Relaxed crystal structures

LaNiH4 (Cmcm), relaxed in r2SCAN:
{"group": "Cmcm", "cell": {"a": 3.867, "b": 12.018, "c": 4.907}, "sites": [["La", "4c", 0, 0.1317, 0.25], ["Ni", "4c", 0, 0.4079, 0.25], ["H", "4c", 0, 0.9158, 0.25], ["H", "8f", 0, 0.3127, 0.485], ["H", "4b", 0, 0.5, 0]]}

LaNiIn4 (Cmcm), relaxed in r2SCAN:
{"group": "Cmcm", "cell": {"a": 4.497, "b": 16.947, "c": 7.238}, "sites": [["La", "4c", 0, 0.1169, 0.25], ["Ni", "4c", 0, 0.7737, 0.25], ["In", "4c", 0, 0.9233, 0.25], ["In", "8f", 0, 0.3102, 0.0494], ["In", "4b", 0, 0.5, 0]]}

KNiIn4 (Cmcm), relaxed in r2SCAN:
{"group": "Cmcm", "cell": {"a": 4.47, "b": 17.557, "c": 7.366}, "sites": [["K", "4c", 0, 0.1194, 0.25], ["Ni", "4c", 0, 0.7767, 0.25], ["In", "4c", 0, 0.9222, 0.25], ["In", "8f", 0, 0.3068, 0.0498], ["In", "4b", 0, 0.5, 0]]}

KNiIn4 (P4/nbm), relaxed in r2SCAN:
{"group": "P4/nbm", "origin": 2, "cell": {"a": 6.249, "c": 8.652}, "sites": [["Ni", "2a", 0.25, 0.25, 0], ["K", "2b", 0.25, 0.25, 0.5], ["In", "8m", 0.4299, 0.5701, 0.162]]}

Li4BaNi (P4/nbm), relaxed in r2SCAN:
{"group": "P4/nbm", "origin": 2, "cell": {"a": 6.115, "c": 7.789}, "sites": [["Ni", "2a", 0.25, 0.25, 0], ["Ba", "2b", 0.25, 0.25, 0.5], ["Li", "8m", 0.4127, 0.5873, 0.1407]]}

La4NiN (Cmcm), relaxed in r2SCAN:
{"group": "Cmcm", "cell": {"a": 3.829, "b": 42.734, "c": 3.858}, "sites": [["La", "4c", 0, 0.0397, 0.25], ["La", "4c", 0, 0.3977, 0.25], ["La", "4c", 0, 0.1631, 0.25], ["La", "4c", 0, 0.2782, 0.25], ["Ni", "4c", 0, 0.4829, 0.25], ["N", "4c", 0, 0.2207, 0.25]]}

La4NiN (Cmcm), relaxed in r2SCAN:
{"group": "Cmcm", "cell": {"a": 3.856, "b": 43.303, "c": 3.881}, "sites": [["La", "4c", 0, 0.0383, 0.25], ["La", "4c", 0, 0.3932, 0.25], ["La", "4c", 0, 0.1604, 0.25], ["La", "4c", 0, 0.285, 0.25], ["Ni", "4c", 0, 0.4827, 0.25], ["N", "4c", 0, 0.3388, 0.25]]}

La4NiC (Cmcm), relaxed in r2SCAN:
{"group": "Cmcm", "cell": {"a": 3.917, "b": 42.957, "c": 3.96}, "sites": [["La", "4c", 0, 0.0381, 0.25], ["La", "4c", 0, 0.3968, 0.25], ["La", "4c", 0, 0.159, 0.25], ["La", "4c", 0, 0.2829, 0.25], ["Ni", "4c", 0, 0.4837, 0.25], ["C", "4c", 0, 0.3396, 0.25]]}

La2N (R-3m), relaxed in r2SCAN:
{"group": "R-3m", "cell": {"a": 3.738, "c": 19.793}, "sites": [["N", "3a", 0, 0, 0], ["La", "6c", 0, 0, 0.2624]]}

La4NiN (Cmc21), relaxed in r2SCAN:
{"group": "Cmc2_1", "cell": {"a": 3.755, "b": 13.009, "c": 13.241}, "sites": [["La", "4a", 0, 0.0594, 0.243], ["La", "4a", 0, 0.5057, 0.0071], ["La", "4a", 0, 0.7579, 0.1059], ["La", "4a", 0, 0.1982, 0.878], ["Ni", "4a", 0, 0.3912, 0.2361], ["N", "4a", 0, 0.1224, 0.0618]]}

La4NiBe (Amm2), relaxed in r2SCAN:
{"group": "Amm2", "cell": {"a": 3.89, "b": 3.89, "c": 22.997}, "sites": [["La", "2a", 0, 0, 0.0733], ["La", "2b", 0.5, 0, 0.9163], ["La", "2a", 0, 0, 0.2995], ["La", "2b", 0.5, 0, 0.6881], ["Ni", "2a", 0, 0, 0.4719], ["Be", "2b", 0.5, 0, 0.5171]]}

La4NiN (C2/m), relaxed in r2SCAN:
{"group": "C2/m", "cell": {"a": 12.453, "b": 3.771, "c": 13.511, "beta": 87.78}, "sites": [["La", "2b", 0, 0.5, 0], ["La", "2d", 0, 0.5, 0.5], ["La", "4i", 0.0531, 0, 0.2387], ["La", "4i", 0.7672, 0, 0.1088], ["La", "4i", 0.7926, 0, 0.3845], ["Ni", "4i", 0.3911, 0, 0.2551], ["N", "4i", 0.1369, 0, 0.0569]]}
